Relaxed point defects in Ca3Pd3Al (Cmcm)

Each is one defect in a periodic cell, named by the atoms that it adds and removes. Nearby atoms may have rearranged, and its site needn't be the most stable one. Unless it was free, the lattice is the bulk crystal's, which may come from another functional.

One interstitial H atom (Al4Ca12HPd12), relaxed in r2SCAN with the lattice free:
29
Lattice="-2.0561 -5.4549 -0.0001 -4.1177 10.9119 0.0022 -10.2908 27.2785 -14.0032" pbc="T T T"
Al -10.287 27.269 -13.991
Al -12.35 32.73 -13.978
Pd -10.292 22.609 -12.794
Pd -12.344 28.084 -12.795
Ca -12.348 24.964 -12.517
Ca -14.408 30.414 -12.502
Ca -10.289 16.46 -10.495
Ca -12.355 21.921 -10.492
Pd -10.298 24.143 -10.503
Pd -12.353 29.589 -10.483
Ca -8.221 14.032 -8.478
Ca -10.307 19.497 -8.492
Pd -8.248 17.152 -8.178
Pd -10.278 22.593 -8.197
Al -6.182 16.376 -6.99
Al -8.229 21.755 -7.01
Pd -6.187 10.144 -5.796
Pd -8.221 15.504 -5.809
Ca -6.154 13.207 -5.504
Ca -8.246 18.656 -5.519
H -6.164 7.301 -4.498
Pd -4.102 3.099 -3.487
Ca -4.102 10.735 -3.47
Ca -6.181 16.258 -3.482
Pd -6.17 8.567 -3.397
Ca -2.059 2.3 -1.459
Ca -4.109 7.75 -1.447
Pd -2.061 -0.776 -1.186
Pd -4.109 4.636 -1.177
